Relaxed point defects in ScVO4 (I41/a)

Each is one defect in a periodic cell, named by the atoms that it adds and removes. Nearby atoms may have rearranged, and its site needn't be the most stable one. Unless it was free, the lattice is the bulk crystal's, which may come from another functional.

Mg in place of one Sc atom (MgO64Sc15V16, charge +1), loosely relaxed in r2SCAN:
96
Lattice="-9.7023 0 0 0 -9.7023 0 -4.8512 -4.8512 10.6206" pbc="T T T"
O -1.227 -6.879 0.383
O -5.99 -1.957 0.435
O -8.552 -0.448 0.4
O -6.143 -6.829 0.475
O -3.737 -5.271 0.469
O -1.124 -1.985 0.455
O -3.7 -0.386 0.459
O -8.547 -5.333 0.58
Mg -9.794 -8.59 1.105
Sc -4.866 -8.47 1.322
V -2.409 -6.044 1.303
Sc -9.691 -3.58 1.328
Sc -4.798 -3.563 1.278
V -7.277 -1.157 1.298
V -2.386 -1.143 1.316
V -7.256 -6.003 1.462
O -6.53 -9.555 2.19
O -1.64 -9.589 2.235
O -1.585 -4.792 2.17
O -6.431 -4.676 2.153
O -8.028 -2.427 2.199
O -3.176 -2.418 2.199
O -3.082 -7.287 2.315
O -8.322 -7.36 2.372
O -9.697 -7.065 2.798
O -5.781 -7.208 3.003
O -4.118 -9.581 3.128
O -4.051 -4.763 3.105
O -8.751 -4.679 3.129
O -10.466 -2.494 3.112
O -5.595 -2.415 3.077
O -8.914 -9.711 3.171
Sc -2.436 -3.612 3.928
V -9.699 -10.939 4.035
V -4.836 -10.891 4.012
Sc -7.288 -8.569 4.034
Sc -2.5 -8.572 4.045
V -4.857 -6.038 3.954
Sc -7.178 -3.517 3.974
V -9.457 -5.799 4.203
O -11.015 -5.35 4.741
O -6.11 -5.256 4.841
O -8.439 -11.775 4.922
O -3.573 -11.711 4.859
O -11.006 -10.167 4.893
O -6.145 -10.168 4.888
O -8.326 -6.904 4.936
O -3.655 -6.888 4.869
O -10.947 -7.699 5.649
O -8.586 -4.581 5.662
O -3.572 -4.445 5.741
O -8.453 -9.328 5.783
O -3.605 -9.322 5.765
O -6.102 -7.737 5.757
O -10.991 -2.905 5.751
O -6.12 -2.876 5.766
V -9.722 -8.489 6.614
Sc -12.166 -6.093 6.633
V -4.845 -3.685 6.635
Sc -7.29 -10.951 6.664
Sc -12.143 -10.946 6.668
V -4.868 -8.524 6.664
Sc -7.264 -6.111 6.667
V -9.735 -3.645 6.651
O -8.931 -12.096 7.522
O -4.077 -12.112 7.517
O -5.661 -9.792 7.533
O -10.528 -9.727 7.515
O -4.052 -7.274 7.543
O -8.931 -7.238 7.514
O -5.632 -4.961 7.497
O -10.537 -4.924 7.486
O -11.338 -12.083 8.401
O -6.516 -12.114 8.408
O -12.94 -9.818 8.44
O -8.081 -9.784 8.436
O -11.345 -7.212 8.369
O -6.488 -7.249 8.396
O -12.931 -4.928 8.393
O -8.111 -4.88 8.369
V -12.128 -8.504 9.242
V -12.167 -13.342 9.28
V -7.334 -13.344 9.31
Sc -4.884 -10.962 9.304
Sc -9.726 -10.896 9.3
V -7.278 -8.509 9.293
Sc -9.732 -6.056 9.285
Sc -4.85 -6.086 9.289
O -6.082 -14.189 10.137
O -13.433 -12.573 10.148
O -10.863 -9.251 10.143
O -10.88 -14.1 10.173
O -8.614 -12.532 10.193
O -6.004 -9.275 10.175
O -13.375 -7.761 10.175
O -8.529 -7.677 10.163

Mg in place of one Sc atom (MgO64Sc15V16, charge +3), loosely relaxed in r2SCAN:
96
Lattice="-9.7023 0 0 0 -9.7023 0 -4.8512 -4.8512 10.6206" pbc="T T T"
O -1.262 -6.903 0.357
O -8.539 -0.389 0.374
O -3.807 -5.306 0.46
O -5.996 -2.029 0.463
O -1.162 -2.009 0.465
O -3.624 -0.396 0.51
O -6.165 -6.944 0.582
O -8.664 -5.367 0.56
Mg -9.88 -8.586 0.814
V -6.983 -5.481 0.797
V -2.467 -6.082 1.281
Sc -9.78 -3.645 1.329
V -7.243 -1.106 1.266
Sc -4.853 -8.471 1.373
Sc -4.728 -3.518 1.355
V -2.366 -1.183 1.379
O -6.462 -4.591 2.135
O -6.509 -9.564 2.248
O -3.099 -7.377 2.242
O -1.641 -4.849 2.167
O -8.152 -2.264 2.186
O -1.358 -9.75 2.302
O -3.172 -2.454 2.251
O -9.118 -8.019 2.61
O -3.966 -9.637 3.12
O -5.622 -7.25 3.15
O -4.062 -4.817 3.087
O -8.831 -4.699 3.086
O -10.525 -2.594 3.134
O -5.615 -2.383 3.101
O -10.186 -7.261 3.243
O -8.815 -9.215 3.381
V -9.824 -10.869 3.778
Sc -7.241 -3.466 3.94
V -4.77 -10.891 4.01
Sc -2.387 -8.474 4.03
Sc -2.463 -3.71 3.979
V -4.812 -6.024 4.068
Sc -7.017 -8.46 4.175
V -9.427 -5.765 4.242
O -8.489 -11.496 4.685
O -8.186 -6.813 4.844
O -10.995 -5.355 4.811
O -3.574 -11.765 4.883
O -10.948 -10.225 4.852
O -3.512 -6.899 4.894
O -6.099 -5.172 4.856
O -5.994 -10.083 4.957
O -8.597 -4.483 5.615
O -3.601 -4.503 5.697
O -6.226 -2.827 5.738
O -3.508 -9.343 5.775
O -10.87 -7.755 5.759
O -5.933 -7.614 5.825
O -11.007 -2.95 5.798
O -8.341 -9.202 5.881
V -4.894 -3.67 6.532
Sc -7.293 -10.896 6.633
Sc -12.106 -6.101 6.625
Sc -12.124 -11.009 6.679
V -4.778 -8.583 6.669
V -9.659 -8.505 6.736
Sc -7.238 -6.06 6.677
V -9.755 -3.666 6.696
O -4.111 -12.157 7.454
O -8.917 -12.058 7.458
O -10.521 -9.813 7.525
O -5.659 -9.771 7.534
O -10.514 -4.975 7.521
O -5.603 -4.934 7.473
O -8.868 -7.186 7.566
O -3.89 -7.409 7.658
O -8.132 -4.835 8.301
O -11.323 -12.161 8.434
O -6.546 -12.069 8.381
O -12.984 -9.874 8.406
O -8.093 -9.743 8.424
O -11.249 -7.272 8.387
O -6.45 -7.206 8.415
O -12.892 -4.97 8.397
V -12.333 -8.418 9.075
V -7.361 -13.317 9.25
Sc -9.673 -10.937 9.218
V -12.159 -13.406 9.326
Sc -4.944 -10.985 9.29
V -7.285 -8.464 9.281
Sc -9.699 -6.066 9.316
Sc -4.861 -6.047 9.261
O -6.126 -14.229 10.039
O -13.457 -12.561 10.084
O -11.048 -9.376 10.125
O -10.877 -14.185 10.236
O -8.648 -12.567 10.155
O -6.054 -9.277 10.172
O -13.414 -7.737 10.178
O -8.544 -7.694 10.193

Mg in place of one Sc atom (MgO64Sc15V16, charge +2, atomic moments summing to 0.9 μB), loosely relaxed in r2SCAN:
96
Lattice="-9.7023 0 0 0 -9.7023 0 -4.8512 -4.8512 10.6206" pbc="T T T"
O -1.267 -6.913 0.397
O -3.776 -5.249 0.448
O -8.541 -0.477 0.4
O -6.127 -6.893 0.503
O -5.989 -1.976 0.456
O -1.124 -1.996 0.459
O -3.688 -0.375 0.466
O -8.654 -5.349 0.588
V -6.964 -5.446 0.78
Mg -9.833 -8.631 0.927
V -2.453 -6.039 1.29
V -7.281 -1.184 1.325
V -2.352 -1.101 1.315
Sc -4.888 -8.458 1.359
Sc -9.757 -3.6 1.371
Sc -4.692 -3.474 1.36
O -6.383 -4.651 2.148
O -6.529 -9.555 2.19
O -1.575 -9.548 2.196
O -1.615 -4.805 2.176
O -8.024 -2.504 2.166
O -3.135 -2.371 2.234
O -3.163 -7.265 2.288
O -9 -7.635 2.474
O -4.063 -9.579 3.134
O -5.713 -7.305 3.1
O -10.061 -7.119 3.106
O -4.038 -4.739 3.098
O -10.456 -2.502 3.142
O -5.584 -2.393 3.083
O -8.808 -9.871 3.223
O -8.784 -4.719 3.157
V -4.825 -6.062 3.937
V -4.807 -10.866 4.017
Sc -7.235 -8.583 4.026
Sc -2.442 -8.496 4.013
Sc -2.441 -3.611 3.952
Sc -7.136 -3.546 3.967
V -9.702 -10.98 4.111
V -9.381 -5.708 4.364
O -6.068 -5.277 4.83
O -10.972 -5.249 4.826
O -3.573 -11.699 4.882
O -6.143 -10.176 4.885
O -11.009 -10.106 4.876
O -8.247 -6.936 4.888
O -3.583 -6.844 4.879
O -8.46 -11.896 4.995
O -10.911 -7.655 5.68
O -8.508 -4.639 5.718
O -3.539 -4.409 5.746
O -8.461 -9.366 5.777
O -3.617 -9.305 5.757
O -6.019 -7.753 5.801
O -6.103 -2.898 5.764
O -10.985 -2.813 5.756
Sc -7.283 -10.98 6.641
V -9.701 -8.49 6.621
Sc -12.124 -6.043 6.606
V -4.83 -3.693 6.641
V -9.715 -3.595 6.602
Sc -12.159 -10.93 6.657
V -4.847 -8.572 6.722
Sc -7.214 -6.147 6.669
O -4.086 -12.119 7.532
O -5.674 -9.854 7.523
O -10.555 -9.694 7.537
O -8.88 -7.256 7.515
O -5.595 -5.012 7.481
O -10.503 -4.834 7.476
O -8.937 -12.106 7.555
O -3.886 -7.368 7.64
O -6.529 -12.156 8.396
O -11.364 -12.03 8.432
O -13.016 -9.819 8.389
O -8.081 -9.793 8.418
O -6.415 -7.301 8.386
O -11.272 -7.154 8.371
O -12.911 -4.914 8.383
O -8.088 -4.914 8.382
V -12.324 -8.363 9.026
V -7.364 -13.36 9.311
V -12.154 -13.334 9.287
Sc -4.936 -11.009 9.321
Sc -9.693 -10.924 9.256
V -7.291 -8.516 9.284
Sc -4.859 -6.056 9.274
Sc -9.704 -6.033 9.321
O -6.095 -14.235 10.105
O -13.448 -12.588 10.149
O -11.057 -9.315 10.116
O -10.872 -14.115 10.156
O -8.628 -12.532 10.185
O -6.048 -9.298 10.183
O -13.4 -7.75 10.159
O -8.531 -7.672 10.163

Mg in place of one Sc atom (MgO128Sc31V32, charge -1), relaxed in r2SCAN:
192
Lattice="9.7023 9.7023 0 -9.7023 9.7023 0 0 9.7023 10.6206" pbc="T T T"
O -1.174 2.853 0.431
O -3.691 4.427 0.445
O 1.149 4.433 0.445
O -6.012 7.701 0.444
O -1.157 7.702 0.449
O 3.692 7.699 0.449
O -8.531 9.277 0.431
O -3.691 9.281 0.446
O 1.154 9.282 0.448
O -1.155 12.548 0.447
O 3.689 12.549 0.446
O -3.693 14.131 0.449
O 1.155 14.128 0.449
O -1.15 17.397 0.445
O 5.999 9.28 0.454
O -6.002 12.55 0.454
V -2.414 3.626 1.324
Sc -4.851 6.064 1.321
Sc 0.001 6.054 1.329
V -7.289 8.502 1.321
V -2.425 8.491 1.328
V 2.423 8.49 1.326
V 7.288 8.501 1.33
Sc -4.861 10.914 1.325
Sc -0.001 10.915 1.327
Sc 4.86 10.917 1.325
V -7.289 13.328 1.331
V -2.425 13.34 1.326
V 2.424 13.339 1.328
Sc -4.852 15.766 1.333
Sc -0.002 15.776 1.329
Mg 0.001 20.615 1.336
O -1.635 4.913 2.201
O -3.216 7.222 2.205
O 1.633 7.225 2.208
O -6.483 9.765 2.21
O -1.633 9.76 2.207
O 3.211 9.759 2.205
O -8.062 12.088 2.223
O -3.213 12.071 2.205
O 1.632 12.07 2.207
O 6.481 12.064 2.21
O -6.488 14.606 2.209
O -1.634 14.606 2.208
O 3.216 14.608 2.204
O -3.215 16.926 2.209
O 1.634 16.918 2.2
O -1.642 19.443 2.224
O 0.785 4.918 3.106
O -0.793 7.225 3.103
O 4.057 7.221 3.102
O -4.056 9.757 3.101
O 0.789 9.759 3.103
O 5.627 9.762 3.11
O -5.629 12.068 3.11
O -0.79 12.071 3.103
O 4.055 12.073 3.101
O 8.903 12.092 3.11
O -4.058 14.609 3.102
O 0.792 14.605 3.103
O 5.639 14.612 3.105
O -0.786 16.912 3.107
O 4.063 16.919 3.105
O 0.797 19.441 3.111
Sc -2.423 6.058 3.979
Sc 2.423 6.056 3.976
V -4.853 8.491 3.979
V -0.002 8.49 3.983
V 4.847 8.489 3.984
Sc -7.292 10.915 3.964
Sc -2.428 10.915 3.98
Sc 2.426 10.915 3.981
Sc 7.291 10.915 3.964
V -4.849 13.34 3.984
V 0.001 13.34 3.982
V 4.852 13.34 3.98
V 9.697 13.338 3.982
Sc -2.424 15.774 3.977
Sc 2.423 15.771 3.979
V 0.004 18.194 3.983
O 1.266 7.699 4.861
O -1.271 9.281 4.861
O 3.576 9.279 4.863
O 1.269 12.549 4.861
O -3.578 12.551 4.862
O 6.118 12.552 4.862
O -6.119 14.129 4.864
O -1.267 14.131 4.861
O 3.583 14.131 4.861
O 8.432 14.139 4.871
O -3.585 17.402 4.864
O 1.27 17.393 4.871
O 6.118 17.401 4.86
O -1.268 18.984 4.87
O 3.583 18.98 4.862
O 1.265 22.25 4.869
O -1.269 6.859 5.759
O -3.585 10.126 5.754
O 1.266 10.125 5.754
O -6.119 11.703 5.758
O -1.267 11.705 5.754
O 3.584 11.704 5.754
O -8.431 14.978 5.762
O -3.583 14.977 5.758
O 1.268 14.971 5.759
O 6.119 14.977 5.758
O -6.121 16.555 5.758
O -1.272 16.554 5.762
O 3.582 16.555 5.758
O -3.585 19.829 5.758
O 1.269 19.825 5.762
O -1.27 21.409 5.762
V -0.001 6.065 6.637
Sc 2.422 8.49 6.64
V -0.001 10.915 6.637
V 4.852 10.915 6.638
Sc -7.278 13.338 6.635
Sc -2.423 13.34 6.64
Sc 2.428 13.338 6.64
Sc 7.278 13.343 6.635
V -4.852 15.766 6.637
V 0 15.765 6.637
V 4.851 15.766 6.637
Sc -2.425 18.194 6.635
Sc 2.423 18.189 6.635
Sc 7.273 18.194 6.64
V -0.001 20.617 6.638
V 4.85 20.617 6.638
O -0.793 9.646 7.513
O -4.063 12.187 7.513
O 0.792 12.185 7.512
O -5.641 14.497 7.517
O -0.789 14.498 7.517
O 4.062 14.497 7.516
O -8.915 17.034 7.517
O -4.063 17.035 7.517
O 0.789 17.033 7.52
O 5.639 17.035 7.516
O -5.64 19.345 7.514
O 4.054 19.348 7.516
O -0.791 19.35 7.521
O -4.056 21.886 7.516
O 0.79 21.884 7.52
O -0.79 24.201 7.521
O 1.632 9.648 8.405
O -1.633 12.182 8.405
O 3.225 12.185 8.402
O -3.216 14.499 8.411
O 1.637 14.498 8.413
O 6.486 14.498 8.414
O -6.488 17.033 8.41
O -1.637 17.04 8.412
O 3.215 17.034 8.414
O 8.064 17.034 8.413
O -3.217 19.35 8.414
O 1.633 19.347 8.414
O 6.476 19.347 8.402
O -1.635 21.888 8.414
O 3.216 21.885 8.413
O 1.636 24.195 8.413
V 2.423 10.92 9.291
Sc -4.844 13.338 9.298
Sc 0 13.325 9.311
Sc 4.845 13.338 9.295
V -7.277 15.764 9.291
V -2.426 15.769 9.291
V 2.424 15.765 9.295
V 7.277 15.767 9.295
Sc -4.86 18.194 9.298
Sc -0.001 18.19 9.294
Sc 4.856 18.194 9.295
Sc 9.701 18.208 9.311
V -2.425 20.618 9.292
V 2.424 20.617 9.292
V 7.278 20.613 9.291
Sc -0.001 23.045 9.294
O 1.178 11.715 10.162
O -1.154 14.989 10.165
O 3.697 14.978 10.17
O -3.695 16.559 10.172
O 1.157 16.562 10.173
O 6.005 16.554 10.17
O -5.998 19.832 10.169
O -1.157 19.828 10.172
O 3.689 19.826 10.172
O 8.521 19.817 10.164
O -3.691 21.409 10.172
O 1.155 21.407 10.172
O 5.996 21.403 10.168
O -1.158 24.673 10.173
O 3.694 24.675 10.172
O 1.153 26.247 10.166

Mg in place of one Sc atom (MgO128Sc31V32, atomic moments summing to 0.9 μB), relaxed in r2SCAN:
192
Lattice="9.7023 9.7023 0 -9.7023 9.7023 0 0 9.7023 10.6206" pbc="T T T"
O -1.172 2.857 0.421
O -3.691 4.427 0.441
O 1.145 4.433 0.439
O -6.01 7.706 0.44
O -1.155 7.706 0.445
O 3.695 7.704 0.445
O -8.528 9.278 0.422
O -3.69 9.28 0.443
O 1.157 9.283 0.444
O -6 12.551 0.45
O -1.155 12.554 0.444
O 3.692 12.555 0.443
O -3.693 14.132 0.446
O 1.157 14.13 0.446
O -1.147 17.405 0.439
O 6.004 9.283 0.451
Mg 0 1.216 1.331
V -2.413 3.629 1.319
V 2.414 3.629 1.325
Sc -4.85 6.067 1.322
Sc 0.002 6.059 1.328
Sc 4.852 6.066 1.331
V -7.286 8.507 1.318
V -2.423 8.493 1.327
V 2.427 8.493 1.325
V 7.292 8.506 1.329
Sc -4.857 10.915 1.326
Sc 0.001 10.918 1.326
Sc 4.861 10.92 1.325
V -2.423 13.344 1.325
V 2.426 13.344 1.326
Sc 0 15.779 1.328
O -1.634 4.913 2.2
O -3.213 7.224 2.206
O 1.637 7.228 2.208
O -6.485 9.77 2.209
O -1.633 9.762 2.208
O 3.214 9.762 2.206
O -8.057 12.096 2.228
O -3.211 12.075 2.206
O 1.636 12.075 2.208
O 6.489 12.068 2.209
O -6.49 14.606 2.207
O -1.634 14.61 2.208
O 3.216 14.612 2.205
O -3.211 16.931 2.209
O 1.636 16.926 2.2
O -1.64 19.448 2.226
O 0.787 4.919 3.101
O -0.79 7.227 3.098
O 4.06 7.224 3.096
O -4.056 9.759 3.095
O 0.791 9.762 3.098
O 5.631 9.764 3.104
O -5.626 12.07 3.105
O -0.788 12.076 3.097
O 4.061 12.076 3.095
O 8.911 12.095 3.099
O -4.058 14.612 3.096
O 0.793 14.61 3.098
O 5.641 14.613 3.099
O -0.785 16.92 3.098
O 4.064 16.925 3.098
O 0.795 19.447 3.101
V -0.002 3.638 3.98
Sc -2.421 6.062 3.982
Sc 2.425 6.06 3.979
V -4.851 8.493 3.979
V 0.001 8.494 3.981
V 4.85 8.492 3.982
Sc -7.289 10.918 3.972
Sc -2.425 10.918 3.984
Sc 2.428 10.918 3.984
V -4.847 13.343 3.982
V 0.002 13.344 3.981
V 4.853 13.343 3.98
Sc -2.422 15.776 3.979
Sc 2.424 15.774 3.982
V 0.006 18.199 3.979
Sc -2.409 20.621 3.97
O 1.268 7.703 4.859
O -1.268 9.283 4.86
O 3.58 9.281 4.861
O -3.576 12.555 4.861
O 1.27 12.553 4.86
O 6.12 12.555 4.86
O -6.117 14.132 4.861
O -1.265 14.134 4.859
O 3.584 14.133 4.86
O 8.434 14.14 4.867
O -3.583 17.406 4.862
O 1.271 17.398 4.866
O 6.12 17.405 4.859
O -1.265 18.987 4.867
O 3.585 18.983 4.86
O 1.267 22.253 4.868
O -1.267 6.861 5.756
O -3.584 10.128 5.752
O 1.267 10.128 5.752
O -6.117 11.706 5.755
O -1.264 11.709 5.752
O 3.586 11.708 5.752
O -8.432 14.98 5.757
O -3.582 14.98 5.754
O 1.269 14.975 5.755
O 6.119 14.979 5.754
O -6.118 16.559 5.754
O -1.269 16.558 5.756
O 3.585 16.559 5.755
O -3.583 19.832 5.754
O 1.269 19.828 5.757
O -1.267 21.412 5.756
V 0.001 6.068 6.635
Sc -2.427 8.494 6.638
Sc 2.424 8.493 6.637
V -4.851 10.917 6.637
V 0.001 10.918 6.637
V 4.853 10.918 6.636
Sc -7.277 13.341 6.633
Sc -2.422 13.342 6.637
Sc 2.429 13.341 6.638
Sc 7.28 13.345 6.633
V -4.85 15.769 6.635
V 0.001 15.768 6.635
V 4.852 15.768 6.636
Sc -2.423 18.197 6.633
Sc 2.424 18.192 6.634
V 0.001 20.62 6.635
O -0.791 9.65 7.515
O -4.062 12.188 7.514
O 0.793 12.186 7.516
O -5.64 14.501 7.516
O -0.789 14.502 7.517
O 4.062 14.5 7.517
O -8.913 17.037 7.516
O -4.06 17.037 7.516
O 0.79 17.035 7.519
O 5.641 17.037 7.516
O -5.639 19.349 7.514
O -0.79 19.355 7.52
O 4.057 19.351 7.515
O -4.056 21.888 7.516
O 0.791 21.886 7.52
O -0.789 24.205 7.52
O 1.633 9.655 8.403
O -1.632 12.183 8.402
O 3.224 12.185 8.405
O -3.215 14.502 8.408
O 1.637 14.502 8.41
O 6.487 14.502 8.412
O -6.487 17.036 8.408
O -1.636 17.042 8.409
O 3.216 17.035 8.412
O 8.066 17.036 8.41
O -3.214 19.352 8.411
O 1.635 19.351 8.412
O 6.48 19.351 8.405
O -1.634 21.889 8.411
O 3.216 21.887 8.411
O 1.638 24.198 8.41
Sc 0.001 8.507 9.299
V -2.421 10.914 9.292
V 2.422 10.922 9.293
Sc -4.845 13.342 9.29
Sc -0.001 13.33 9.299
Sc 4.848 13.339 9.288
V -7.276 15.767 9.288
V -2.426 15.771 9.287
V 2.425 15.767 9.292
V 7.278 15.77 9.292
Sc -4.856 18.195 9.29
Sc 0 18.193 9.287
Sc 4.856 18.197 9.289
V -2.424 20.62 9.289
V 2.425 20.619 9.29
Sc 0.001 23.047 9.288
O 1.181 11.716 10.176
O -1.155 14.991 10.167
O 3.695 14.979 10.173
O -3.693 16.559 10.174
O 1.158 16.561 10.176
O 6.007 16.557 10.172
O -5.998 19.833 10.172
O -1.156 19.831 10.174
O 3.693 19.83 10.173
O 8.526 19.825 10.172
O -3.69 21.409 10.173
O 1.158 21.409 10.174
O 6.001 21.407 10.172
O -1.157 24.68 10.176
O 3.695 24.68 10.174
O 1.155 26.25 10.167

Ti in place of one V atom (O64Sc16TiV15, charge +1, atomic moments summing to 1.7 μB), relaxed in r2SCAN:
96
Lattice="-9.7023 0 0 0 -9.7023 0 -4.8512 -4.8512 10.6206" pbc="T T T"
O -6.03 -6.862 0.434
O -1.173 -6.856 0.441
O -3.7 -5.271 0.43
O -5.997 -2.007 0.431
O -8.525 -0.424 0.441
O -3.664 -0.416 0.434
O -8.565 -5.28 0.46
O -1.136 -2 0.461
Sc -9.698 -8.492 1.326
Sc -4.847 -8.491 1.327
V -7.289 -6.075 1.33
V -2.433 -6.052 1.321
Sc -9.699 -3.641 1.327
Sc -4.849 -3.641 1.328
V -7.264 -1.226 1.322
V -2.409 -1.204 1.334
O -6.48 -9.671 2.219
O -1.63 -9.64 2.225
O -8.067 -7.341 2.223
O -3.219 -7.309 2.219
O -6.487 -4.815 2.212
O -1.64 -4.777 2.193
O -8.061 -2.501 2.192
O -3.216 -2.464 2.213
O -8.912 -9.66 3.091
O -4.051 -9.636 3.087
O -10.49 -7.317 3.091
O -5.649 -7.344 3.087
O -8.919 -4.816 3.121
O -4.065 -4.788 3.092
O -10.486 -2.458 3.121
O -5.638 -2.489 3.09
V -9.69 -10.906 4.002
V -4.826 -10.919 3.95
Sc -7.275 -8.516 3.979
Sc -2.43 -8.46 3.98
V -9.713 -6.072 4.001
V -4.876 -6.061 3.952
Sc -7.271 -3.642 3.963
Sc -2.434 -3.632 3.964
O -8.412 -11.708 4.865
O -3.563 -11.693 4.855
O -10.925 -10.084 4.922
O -6.058 -10.13 4.872
O -8.476 -6.891 4.919
O -3.643 -6.848 4.873
O -10.993 -5.27 4.865
O -6.14 -5.285 4.854
O -8.356 -9.333 5.705
O -11.046 -7.643 5.704
O -8.452 -4.419 5.747
O -3.581 -4.412 5.744
O -10.953 -2.856 5.746
O -6.122 -2.865 5.743
O -3.564 -9.276 5.754
O -6.138 -7.702 5.753
Sc -7.252 -10.917 6.622
Ti -9.703 -8.492 6.641
V -4.852 -8.49 6.619
Sc -12.151 -6.064 6.623
V -4.851 -3.638 6.631
Sc -12.135 -10.941 6.654
Sc -7.267 -6.038 6.652
V -9.701 -3.637 6.653
O -4.083 -12.075 7.524
O -8.917 -12.049 7.517
O -5.637 -9.74 7.523
O -4.067 -7.242 7.525
O -10.487 -4.928 7.518
O -5.619 -4.906 7.523
O -10.558 -9.839 7.571
O -8.85 -7.139 7.567
O -11.342 -12.137 8.402
O -6.504 -12.05 8.422
O -12.926 -9.784 8.413
O -8.115 -9.707 8.354
O -11.288 -7.271 8.356
O -6.484 -7.198 8.413
O -12.901 -4.932 8.423
O -8.06 -4.841 8.401
V -12.13 -13.369 9.324
V -7.271 -13.315 9.326
Sc -9.732 -10.919 9.296
Sc -4.859 -10.924 9.308
V -12.12 -8.504 9.271
V -7.286 -8.48 9.274
Sc -9.671 -6.057 9.296
Sc -4.845 -6.056 9.308
O -10.845 -14.142 10.19
O -5.996 -14.129 10.183
O -13.402 -12.555 10.182
O -8.556 -12.54 10.19
O -10.876 -9.282 10.185
O -6.03 -9.276 10.153
O -13.373 -7.706 10.151
O -8.53 -7.699 10.184
